Relaxed structures from a DFT study of an O vacancy near the interface of amorphous Al2O3 on β-Ga2O3(-201)

They can include metastable forms and reference structures, such as a clean host or a free molecule. Learned potentials proposed many of the starting structures, and made any amorphous part.

A reaction's end (Al48Ga60HO161, charge +1), relaxed in r2SCAN:
270
Lattice="10.5862 0 0 0.3246 10.5813 0 0 0 25.3893" pbc="T T T"
Al 0.468 9.935 0.04
Ga 5.973 8.682 0.128
Ga 3.686 6.654 0.23
Ga 7.835 0.145 0.428
Ga 9.884 2.252 0.359
Ga 1.697 4.231 0.456
O 3.387 4.851 0.82
O 5.454 6.941 0.784
O 7.612 9.073 1.031
O 0.99 2.666 1.088
O 0.407 5.514 1.074
O 4.767 9.95 1.1
O 9.596 0.47 1.184
O 3.888 1.91 1.236
O 6.21 4.016 1.154
O 8.393 6.134 1.165
O 6.654 1.434 1.255
O 2.612 7.691 1.283
O 10.493 8.491 1.311
O 1.853 10.428 1.317
O 8.818 3.389 1.406
Ga 6.463 5.881 2.022
Ga 4.348 3.757 2.089
Ga 2.083 1.597 2.235
Ga 1.045 7.184 2.25
Ga 8.696 8.022 2.188
Ga 3.218 9.272 2.168
Ga 5.072 0.789 2.418
Ga 7.275 2.897 2.478
Ga 9.386 4.945 2.484
Ga 10.848 10.109 2.637
O 4.945 5.306 3.127
O 2.769 3.207 3.162
O 7.126 7.358 3.155
O 3.322 0.381 3.297
O 5.51 2.522 3.331
O 9.9 6.713 3.26
O 7.669 4.635 3.356
O 2.079 6.026 3.427
O 4.292 8.184 3.416
O 1.495 8.827 3.409
O 0.634 1.073 3.491
O 9.263 9.444 3.456
O 6.46 10.252 3.505
O 8.33 1.762 3.593
O 10.527 3.925 3.569
Ga 3.79 6.491 3.956
Ga 5.992 8.532 4.013
Ga 10.013 2.261 4.148
Ga 1.666 4.353 4.071
Ga 7.798 0.099 4.153
Ga 9.757 6.88 5.131
Ga 3.197 0.518 5.154
Ga 5.381 2.646 5.189
Ga 7.562 4.768 5.205
Ga 1.386 8.95 5.249
O 4.898 0.958 5.717
O 7.077 3.081 5.75
O 9.267 5.205 5.728
O 0.852 7.275 5.744
O 3.07 9.431 5.755
O 4.224 3.84 5.934
O 1.495 4.484 5.935
O 6.41 5.962 5.938
O 3.668 6.603 5.864
O 8.61 8.055 5.943
O 5.865 8.709 5.897
O 7.69 0.258 5.993
O 2.065 1.712 5.962
O 9.873 2.388 5.996
O 10.796 10.164 5.977
Ga 4.854 5.38 6.933
Ga 4.103 8.348 6.937
Ga 0.507 1.131 6.977
Ga 8.109 2.025 7.007
Ga 2.683 3.249 6.967
Ga 10.292 4.139 6.982
Ga 1.903 6.228 6.952
Ga 7.055 7.488 6.95
Ga 9.235 9.586 6.977
Ga 6.258 10.48 6.968
O 9.322 0.773 7.998
O 6.553 1.439 8.006
O 0.921 2.894 7.99
O 8.736 3.567 8.015
O 3.109 5.018 7.982
O 0.355 5.653 8.008
O 5.281 7.122 7.97
O 2.533 7.772 7.96
O 7.463 9.227 7.985
O 4.721 9.887 7.982
O 1.538 0.066 8.223
O 3.721 2.191 8.207
O 5.889 4.321 8.205
O 8.083 6.426 8.211
O 10.269 8.524 8.216
Ga 3.241 0.503 8.751
Ga 5.406 2.643 8.774
Ga 7.576 4.76 8.786
Ga 9.779 6.846 8.777
Ga 1.384 8.956 8.761
Ga 9.201 0.9 9.846
Ga 0.791 3.036 9.842
Ga 2.983 5.147 9.844
Ga 5.171 7.252 9.83
Ga 7.349 9.363 9.841
O 0.3 1.36 10.427
O 2.485 3.47 10.411
O 4.668 5.59 10.437
O 6.857 7.688 10.423
O 9.037 9.806 10.42
O 3.114 0.639 10.618
O 8.054 2.099 10.637
O 5.295 2.769 10.639
O 10.223 4.223 10.635
O 9.667 6.987 10.647
O 4.007 8.441 10.607
O 1.252 9.082 10.627
O 6.189 10.572 10.6
O 7.469 4.891 10.657
O 1.833 6.327 10.669
Ga 1.356 0.273 11.616
Ga 6.481 1.527 11.629
Ga 3.53 2.402 11.643
Ga 8.664 3.653 11.636
Ga 2.457 7.873 11.642
Ga 10.084 8.723 11.649
Ga 4.644 9.984 11.605
Ga 5.705 4.521 11.686
Ga 0.259 5.759 11.669
Ga 7.887 6.63 11.685
O 10.714 10.271 12.634
O 4.723 1.163 12.689
O 1.981 1.805 12.655
O 6.928 3.281 12.711
O 4.135 3.944 12.655
O 9.121 5.408 12.736
O 6.327 6.06 12.706
O 8.53 8.163 12.668
O 2.867 9.607 12.655
O 7.512 0.445 12.84
O 0.67 7.52 12.783
O 5.678 8.921 12.832
O 9.684 2.61 12.897
O 1.29 4.687 12.878
O 3.458 6.862 12.945
Ga 9.216 0.892 13.304
Ga 0.821 3.004 13.392
Ga 2.982 5.154 13.402
Ga 5.162 7.276 13.444
Ga 7.367 9.345 13.403
Al 2.773 9.723 14.418
Al 4.662 1.205 14.482
Al 6.931 3.408 14.518
Al 9.054 5.41 14.548
Al 0.52 7.619 14.586
O 4.431 10.151 14.927
O 6.286 1.763 14.966
O 10.733 5.941 15.144
O 1.286 0.237 15.168
O 9.114 0.965 15.165
O 5.645 4.508 15.194
O 2.928 5.069 15.226
O 2.126 8.232 15.151
O 3.518 2.305 15.336
O 0.714 2.908 15.252
O 8.011 6.682 15.312
O 5.34 7.372 15.304
O 7.265 9.485 15.257
O 9.964 8.736 15.426
Al 6.421 6.036 15.86
Al 1.886 1.703 15.998
Al 7.245 0.672 16.105
Al 9.647 2.53 16.134
Al 4.083 3.882 16.069
Al 5.55 9.052 16.152
Al 10.494 10.323 16.184
Al 1.505 5.246 16.38
Al 8.43 8.241 16.393
O 7.959 2.424 16.875
Al 2.332 8.338 16.95
O 5.619 0.141 17.032
H 9.884 5.017 16.955
O 0.08 1.384 17.158
O 10.489 4.299 17.22
O 3.94 9.057 17.246
O 1.525 6.799 17.342
O 8.699 10.297 17.252
O 2.64 4.178 17.397
O 6.883 5.273 17.382
O 6.764 8.106 17.362
O 1.022 9.465 17.465
O 2.588 1.042 17.552
O 5.08 3.505 17.646
O 9.31 7.123 17.703
Al 4.083 0.147 17.91
Al 6.957 3.429 18.024
Al 1.065 0.433 18.308
Al 8.107 5.995 18.393
Al 3.8 4.12 18.708
Al 0.346 7.421 18.721
Al 7.805 0.496 18.866
O 8.455 4.294 18.938
Al 10.188 4.137 19.044
O 6.668 1.917 19.09
Al 6.594 8.298 19.134
O 4.167 5.568 19.639
O 10.732 5.753 19.593
O 2.081 7.894 19.63
O 4.389 0.452 19.651
O 4.891 8.364 19.702
O 7.539 9.629 19.745
O 7.434 6.831 19.762
O 9.162 0.685 19.907
O 0.478 2.873 19.85
O 10.287 8.581 19.932
O 1.177 0.162 19.971
O 3.485 2.94 19.981
Al 3.599 7.179 20.115
Al 5.248 2.07 20.246
Al 1.955 3.071 20.834
Al 4.408 9.734 20.805
Al 10.544 1.257 20.935
O 5.829 3.718 20.932
Al 1.228 9.091 20.879
Al 9.062 9.592 20.91
Al 5.031 5.292 21.327
Al 0.338 5.836 21.348
Al 7.978 6.497 21.431
O 1.665 4.658 21.685
O 9.242 5.229 21.825
O 4.092 6.854 21.79
O 2.917 9.425 21.775
O 5.425 1.469 21.943
O 10.608 10.228 21.937
O 1.575 1.822 21.96
O 0.913 7.344 22.021
O 8.653 8.025 21.951
O 6.401 6.22 22.099
O 5.552 9.311 22.074
O 9.506 2.205 22.237
O 8.153 10.551 22.324
Al 6.166 0.062 22.748
Al 5.617 3.122 22.749
O 4.287 4.381 22.733
Al 5.48 7.638 22.835
Al 8.896 3.726 22.907
Al 9.261 0.648 23.239
Al 2.66 4.75 23.185
O 7.196 3.693 23.48
Al 3.107 9.408 23.57
Al 1.742 1.716 23.691
Al 8.63 8.28 23.707
Al 0.989 7.371 23.762
O 6.917 7.958 23.996
O 3.061 0.53 24.101
O 2.068 3.401 24.161
O 2.207 6.13 24.216
O 9.874 7.029 24.248
O 4.269 8.154 24.186
O 1.531 8.955 24.274
O 0.24 1.025 24.364
O 5.275 2.408 24.393
O 9.761 4.145 24.406
O 9.418 9.723 24.412
O 6.199 10.492 24.498
O 8.266 1.667 24.676
Al 4.495 0.967 25.148
Al 6.819 2.875 25.146
Al 9.588 5.646 25.308

A reaction's end (Al48Ga60HO161, charge +1), relaxed in HSE06:
270
Lattice="10.5862 0 0 0.3246 10.5813 0 0 0 25.3893" pbc="T T T"
Al 0.469 9.931 0.03
Ga 5.974 8.683 0.116
Ga 3.679 6.657 0.22
Ga 7.84 0.145 0.427
Ga 9.879 2.254 0.353
Ga 1.69 4.237 0.43
O 3.377 4.855 0.811
O 5.45 6.945 0.773
O 7.609 9.077 1.025
O 0.992 2.67 1.07
O 6.208 4.013 1.149
O 0.403 5.515 1.066
O 4.765 9.954 1.101
O 9.598 0.469 1.175
O 3.887 1.91 1.232
O 8.395 6.133 1.164
O 6.652 1.433 1.254
O 2.614 7.69 1.289
O 10.491 8.494 1.316
O 1.849 10.427 1.318
O 8.82 3.385 1.415
Ga 6.455 5.888 2.011
Ga 4.34 3.763 2.076
Ga 2.075 1.604 2.227
Ga 1.04 7.19 2.246
Ga 8.691 8.028 2.183
Ga 3.216 9.278 2.159
Ga 5.067 0.796 2.411
Ga 7.269 2.902 2.47
Ga 9.378 4.949 2.476
Ga 10.844 10.112 2.628
O 4.934 5.316 3.111
O 7.115 7.368 3.144
O 2.76 3.216 3.153
O 3.315 0.391 3.295
O 5.505 2.528 3.328
O 9.893 6.718 3.26
O 7.663 4.64 3.355
O 2.071 6.034 3.431
O 4.285 8.192 3.419
O 1.483 8.835 3.412
O 9.253 9.458 3.447
O 0.621 1.084 3.48
O 6.452 10.262 3.508
O 8.32 1.773 3.601
O 10.519 3.933 3.572
Ga 3.783 6.499 3.947
Ga 5.985 8.541 4.005
Ga 10.004 2.269 4.145
Ga 1.657 4.36 4.063
Ga 7.79 0.109 4.152
Ga 9.756 6.883 5.129
Ga 3.194 0.523 5.15
Ga 5.38 2.65 5.185
Ga 7.56 4.77 5.201
Ga 1.381 8.956 5.248
O 4.891 0.966 5.717
O 9.261 5.212 5.729
O 0.846 7.284 5.746
O 7.07 3.089 5.753
O 3.063 9.44 5.754
O 1.495 4.486 5.933
O 3.667 6.606 5.861
O 5.864 8.712 5.894
O 7.688 0.263 5.996
O 2.067 1.709 5.978
O 9.872 2.391 5.998
O 4.229 3.837 5.95
O 6.415 5.959 5.955
O 8.615 8.055 5.957
O 10.799 10.165 5.997
Ga 4.849 5.387 6.932
Ga 7.051 7.496 6.948
Ga 4.096 8.357 6.933
Ga 0.503 1.138 6.984
Ga 8.104 2.032 7.008
Ga 2.678 3.254 6.967
Ga 10.288 4.146 6.981
Ga 1.898 6.236 6.95
Ga 9.231 9.594 6.981
Ga 6.252 10.49 6.967
O 9.311 0.787 8.01
O 6.542 1.453 8.005
O 0.913 2.908 7.998
O 8.727 3.579 8.012
O 3.098 5.031 7.985
O 0.344 5.665 8.004
O 5.27 7.135 7.969
O 2.522 7.787 7.956
O 7.454 9.241 7.987
O 4.71 9.9 7.978
O 1.531 0.077 8.241
O 3.712 2.201 8.222
O 5.881 4.332 8.219
O 8.076 6.439 8.223
O 10.263 8.537 8.232
Ga 3.234 0.513 8.759
Ga 5.397 2.654 8.778
Ga 7.569 4.771 8.782
Ga 9.774 6.859 8.779
Ga 1.378 8.967 8.77
Ga 0.791 3.045 9.848
Ga 2.972 5.159 9.844
Ga 5.157 7.269 9.824
Ga 7.344 9.376 9.839
Ga 9.197 0.909 9.858
O 0.289 1.378 10.439
O 2.481 3.485 10.417
O 4.657 5.607 10.428
O 6.843 7.704 10.414
O 9.026 9.817 10.428
O 3.114 0.646 10.631
O 4.002 8.444 10.629
O 1.248 9.094 10.64
O 6.187 10.575 10.62
O 8.053 2.104 10.67
O 5.293 2.779 10.651
O 10.222 4.223 10.661
O 7.469 4.896 10.659
O 1.829 6.338 10.68
O 9.665 6.993 10.654
Ga 1.348 0.286 11.629
Ga 6.473 1.527 11.636
Ga 8.659 3.661 11.644
Ga 4.636 9.99 11.617
Ga 3.521 2.42 11.66
Ga 5.683 4.546 11.67
Ga 0.26 5.769 11.669
Ga 7.873 6.651 11.664
Ga 2.451 7.88 11.661
Ga 10.079 8.746 11.666
O 1.962 1.827 12.649
O 10.689 10.315 12.63
O 4.717 1.183 12.71
O 6.901 3.321 12.726
O 4.125 3.968 12.668
O 9.1 5.443 12.745
O 6.319 6.076 12.691
O 8.518 8.175 12.665
O 2.862 9.617 12.671
O 0.669 7.551 12.799
O 5.677 8.931 12.84
O 7.506 0.471 12.867
O 1.272 4.694 12.883
O 9.636 2.664 12.971
O 3.452 6.856 12.96
Ga 9.207 0.924 13.361
Ga 0.802 3.014 13.407
Ga 2.955 5.159 13.45
Ga 5.157 7.283 13.447
Ga 7.364 9.363 13.411
Al 2.79 9.714 14.435
Al 4.652 1.204 14.506
Al 6.718 3.431 14.479
Al 9.087 5.666 14.504
Al 0.564 7.652 14.61
H 8.294 4.151 14.892
O 4.435 10.158 14.935
O 6.267 1.793 14.981
O 10.714 5.987 15.116
O 1.305 0.224 15.176
O 9.13 0.976 15.211
O 5.608 4.593 15.226
O 2.163 8.227 15.169
O 0.731 2.858 15.253
O 2.831 5.032 15.261
O 7.975 6.75 15.309
O 5.32 7.411 15.299
O 7.277 9.52 15.259
O 3.533 2.316 15.362
O 9.983 8.761 15.421
Al 6.407 6.136 15.941
Al 1.918 1.683 16.005
Al 7.306 0.718 16.098
Al 4.03 3.918 16.123
Al 5.559 9.081 16.152
Al 10.543 10.333 16.172
Al 9.793 2.598 16.357
Al 8.44 8.323 16.436
Al 1.358 5.157 16.457
O 8.005 2.491 16.826
O 5.628 0.154 17.021
Al 2.356 8.29 16.975
O 0.117 1.307 17.198
O 10.485 4.141 17.188
O 1.495 6.773 17.336
O 6.737 8.09 17.338
O 3.956 9.048 17.254
O 8.68 10.29 17.266
O 2.661 4.185 17.442
O 6.969 5.276 17.357
O 1.048 9.425 17.466
O 2.616 1.016 17.553
O 5.108 3.552 17.66
O 9.305 7.221 17.703
Al 4.11 0.131 17.917
Al 7.001 3.449 18.028
Al 1.118 0.371 18.317
Al 8.227 5.959 18.366
Al 3.826 4.119 18.741
Al 0.336 7.433 18.696
Al 7.787 0.464 18.884
Al 10.217 4.111 18.942
O 8.468 4.262 18.96
O 6.679 1.908 19.064
Al 6.613 8.244 19.126
O 10.691 5.752 19.552
O 2.104 7.89 19.613
O 4.408 0.436 19.653
O 4.18 5.566 19.665
O 7.477 6.788 19.724
O 4.913 8.337 19.711
O 7.539 9.588 19.742
O 9.14 0.659 19.926
O 0.464 2.868 19.858
O 10.308 8.578 19.933
O 1.178 0.152 19.981
O 3.494 2.924 19.989
Al 3.605 7.173 20.138
Al 5.264 2.063 20.243
Al 1.946 3.058 20.818
Al 4.426 9.714 20.799
Al 10.533 1.257 20.927
O 5.83 3.707 20.934
Al 1.236 9.079 20.873
Al 9.075 9.575 20.909
Al 5.04 5.285 21.335
Al 0.329 5.815 21.307
Al 7.991 6.477 21.404
O 1.672 4.655 21.655
O 9.247 5.218 21.829
O 4.098 6.844 21.808
O 2.929 9.406 21.764
O 5.452 1.459 21.936
O 8.661 8.005 21.933
O 10.613 10.218 21.937
O 1.569 1.819 21.954
O 0.916 7.317 21.999
O 6.411 6.226 22.075
O 5.553 9.307 22.08
O 9.498 2.19 22.245
O 8.158 10.514 22.339
Al 5.619 3.112 22.743
O 4.291 4.374 22.733
Al 6.171 0.052 22.751
Al 5.489 7.635 22.829
Al 8.895 3.717 22.905
Al 9.269 0.633 23.233
Al 2.658 4.751 23.159
O 7.194 3.68 23.478
Al 3.111 9.401 23.56
Al 1.737 1.715 23.68
Al 0.986 7.362 23.737
Al 8.632 8.286 23.681
O 6.923 7.959 23.986
O 3.055 0.525 24.093
O 2.059 3.406 24.139
O 2.206 6.124 24.203
O 9.873 7.031 24.238
O 4.273 8.152 24.184
O 1.534 8.942 24.263
O 0.241 1.019 24.362
O 5.274 2.397 24.386
O 9.746 4.142 24.411
O 9.425 9.716 24.413
O 6.191 10.486 24.497
O 8.264 1.662 24.68
Al 4.49 0.961 25.143
Al 6.814 2.864 25.139
Al 9.587 5.652 25.3

A reaction's end (Al48Ga60HO161, charge +1), relaxed in HSE06:
270
Lattice="10.5862 0 0 0.3246 10.5813 0 0 0 25.3893" pbc="T T T"
Al 0.469 9.932 0.031
Ga 5.974 8.683 0.115
Ga 3.679 6.658 0.218
Ga 7.84 0.144 0.428
Ga 9.88 2.254 0.353
Ga 1.69 4.237 0.433
O 3.376 4.856 0.816
O 5.449 6.945 0.776
O 7.608 9.078 1.029
O 0.99 2.672 1.077
O 0.401 5.515 1.069
O 4.766 9.953 1.103
O 9.598 0.469 1.178
O 3.887 1.909 1.234
O 6.209 4.013 1.15
O 8.395 6.133 1.164
O 6.653 1.432 1.258
O 2.615 7.689 1.292
O 10.491 8.493 1.318
O 1.85 10.427 1.321
O 8.822 3.384 1.418
Ga 6.456 5.888 2.008
Ga 4.34 3.762 2.076
Ga 2.076 1.604 2.228
Ga 1.04 7.19 2.245
Ga 8.692 8.028 2.182
Ga 3.217 9.278 2.157
Ga 5.068 0.796 2.409
Ga 7.27 2.901 2.469
Ga 9.38 4.948 2.474
Ga 10.845 10.112 2.628
O 4.936 5.315 3.112
O 7.117 7.366 3.145
O 2.761 3.215 3.156
O 3.316 0.391 3.297
O 5.505 2.528 3.328
O 9.893 6.717 3.26
O 7.664 4.64 3.352
O 2.07 6.034 3.433
O 4.285 8.193 3.421
O 1.483 8.834 3.413
O 9.254 9.457 3.449
O 0.622 1.083 3.483
O 6.452 10.263 3.511
O 8.319 1.774 3.604
O 10.518 3.935 3.575
Ga 3.783 6.499 3.942
Ga 5.986 8.541 4.001
Ga 7.791 0.109 4.15
Ga 10.004 2.269 4.143
Ga 1.657 4.359 4.062
Ga 3.196 0.523 5.149
Ga 9.755 6.884 5.126
Ga 5.378 2.652 5.182
Ga 7.559 4.772 5.195
Ga 1.382 8.955 5.247
O 4.892 0.969 5.72
O 9.258 5.215 5.73
O 0.844 7.284 5.748
O 7.068 3.093 5.754
O 3.062 9.442 5.758
O 4.223 3.838 5.942
O 1.492 4.485 5.933
O 3.666 6.608 5.858
O 5.864 8.715 5.891
O 7.69 0.266 5.995
O 2.068 1.708 5.98
O 9.872 2.392 5.997
O 6.414 5.961 5.952
O 8.614 8.06 5.95
O 10.801 10.164 5.999
Ga 4.843 5.39 6.922
Ga 1.896 6.234 6.949
Ga 7.049 7.503 6.938
Ga 4.099 8.355 6.931
Ga 0.504 1.138 6.98
Ga 8.105 2.034 7.004
Ga 2.678 3.255 6.964
Ga 10.287 4.146 6.977
Ga 9.232 9.594 6.978
Ga 6.255 10.492 6.966
O 9.316 0.79 8.009
O 6.548 1.455 8.006
O 0.911 2.905 7.998
O 8.723 3.584 8.011
O 3.094 5.03 7.982
O 0.342 5.662 8.006
O 5.272 7.135 7.967
O 2.524 7.784 7.953
O 7.457 9.245 7.985
O 4.715 9.899 7.975
O 1.528 0.081 8.248
O 3.712 2.2 8.218
O 5.868 4.332 8.202
O 8.078 6.451 8.207
O 10.265 8.537 8.229
Ga 3.239 0.51 8.75
Ga 7.553 4.788 8.741
Ga 5.397 2.654 8.773
Ga 9.774 6.859 8.775
Ga 1.381 8.964 8.761
Ga 0.801 3.036 9.845
Ga 2.972 5.158 9.844
Ga 5.165 7.265 9.825
Ga 7.349 9.377 9.841
Ga 9.21 0.901 9.854
O 2.489 3.478 10.41
O 4.657 5.604 10.425
O 6.851 7.705 10.413
O 9.037 9.813 10.422
O 0.29 1.381 10.464
O 5.877 0 10.626
O 3.125 0.641 10.623
O 5.302 2.777 10.643
O 7.447 4.918 10.619
O 9.665 6.985 10.649
O 4.008 8.444 10.624
O 1.255 9.086 10.633
O 8.084 2.097 10.691
O 10.231 4.199 10.683
O 1.826 6.33 10.686
Ga 1.374 0.264 11.606
Ga 3.543 2.414 11.643
Ga 8.61 3.717 11.559
Ga 10.086 8.726 11.65
Ga 4.65 9.986 11.618
Ga 6.481 1.536 11.655
Ga 5.677 4.545 11.682
Ga 0.254 5.77 11.693
Ga 7.877 6.658 11.683
Ga 2.459 7.872 11.658
O 1.977 1.81 12.63
O 10.713 10.302 12.613
O 4.729 1.182 12.709
O 6.927 3.309 12.706
O 4.12 3.965 12.653
O 9.104 5.411 12.734
O 6.319 6.075 12.68
O 8.524 8.184 12.655
O 2.869 9.611 12.665
O 0.666 7.535 12.792
O 5.681 8.92 12.834
O 7.521 0.451 12.861
O 1.297 4.685 12.878
O 3.463 6.86 12.958
O 9.639 2.672 13.057
Ga 9.214 0.817 13.394
Ga 7.359 9.347 13.421
Ga 0.926 3.014 13.45
Ga 2.979 5.169 13.455
Ga 5.166 7.279 13.456
H 9.176 3.17 13.828
Al 2.789 9.712 14.437
Al 4.677 1.208 14.514
Al 6.879 3.44 14.526
Al 9.066 5.461 14.578
Al 0.534 7.619 14.613
O 4.445 10.152 14.926
O 6.299 1.787 14.975
O 10.723 5.949 15.117
O 1.306 0.229 15.168
O 9.126 0.974 15.209
O 5.631 4.553 15.215
O 2.143 8.223 15.159
O 0.754 2.868 15.26
O 2.852 5.025 15.257
O 8.002 6.697 15.309
O 5.342 7.387 15.301
O 7.279 9.502 15.261
O 3.533 2.302 15.362
O 9.974 8.756 15.421
Al 6.425 6.081 15.915
Al 1.911 1.671 16.026
Al 7.293 0.714 16.121
Al 4.052 3.901 16.115
Al 5.566 9.064 16.157
Al 10.507 10.329 16.21
Al 9.758 2.651 16.35
Al 8.442 8.271 16.418
Al 1.361 5.158 16.454
O 7.994 2.437 16.893
O 5.628 0.147 17.024
Al 2.343 8.296 16.964
O 0.119 1.331 17.182
O 10.495 4.145 17.206
O 3.951 9.042 17.244
O 1.495 6.776 17.338
O 6.751 8.095 17.342
O 8.698 10.29 17.265
O 2.667 4.182 17.433
O 6.951 5.265 17.375
O 1.042 9.437 17.468
O 2.615 1.01 17.565
O 5.107 3.532 17.667
O 9.308 7.203 17.707
Al 4.107 0.121 17.92
Al 6.991 3.436 18.052
Al 1.105 0.387 18.32
Al 8.217 5.952 18.369
Al 3.823 4.115 18.737
Al 0.336 7.421 18.702
Al 7.794 0.475 18.883
Al 10.218 4.11 18.953
O 8.468 4.26 18.971
O 6.669 1.902 19.094
Al 6.622 8.249 19.125
O 10.699 5.748 19.563
O 2.105 7.889 19.619
O 4.402 0.431 19.657
O 4.179 5.561 19.666
O 7.478 6.79 19.728
O 4.917 8.336 19.707
O 7.546 9.594 19.741
O 9.147 0.661 19.926
O 0.464 2.865 19.867
O 10.31 8.575 19.934
O 1.177 0.153 19.983
O 3.492 2.924 19.993
Al 3.609 7.17 20.131
Al 5.252 2.059 20.252
Al 1.946 3.057 20.824
Al 4.425 9.708 20.8
Al 10.536 1.257 20.931
O 5.825 3.705 20.943
Al 1.238 9.079 20.871
Al 9.076 9.575 20.905
Al 5.038 5.285 21.337
Al 0.331 5.814 21.316
Al 7.992 6.476 21.405
O 1.671 4.652 21.665
O 9.248 5.218 21.836
O 4.101 6.847 21.805
O 2.929 9.407 21.767
O 5.442 1.458 21.946
O 8.661 8.006 21.934
O 10.613 10.218 21.941
O 1.571 1.817 21.96
O 0.917 7.316 22.005
O 6.412 6.223 22.079
O 5.553 9.305 22.082
O 9.499 2.19 22.25
O 8.157 10.514 22.342
Al 5.617 3.113 22.747
O 4.292 4.379 22.742
Al 6.17 0.051 22.752
Al 5.49 7.633 22.828
Al 8.895 3.718 22.908
Al 9.269 0.632 23.233
Al 2.658 4.75 23.165
O 7.194 3.68 23.482
Al 3.111 9.4 23.56
Al 1.738 1.713 23.684
Al 0.986 7.362 23.741
Al 8.632 8.288 23.68
O 6.923 7.959 23.988
O 3.055 0.524 24.099
O 2.06 3.404 24.146
O 2.205 6.124 24.209
O 9.873 7.033 24.241
O 4.274 8.15 24.186
O 1.536 8.942 24.268
O 0.242 1.02 24.366
O 5.274 2.399 24.391
O 9.747 4.142 24.415
O 9.424 9.717 24.416
O 6.191 10.486 24.5
O 8.264 1.662 24.684
Al 4.49 0.962 25.143
Al 6.815 2.864 25.14
Al 9.586 5.653 25.299
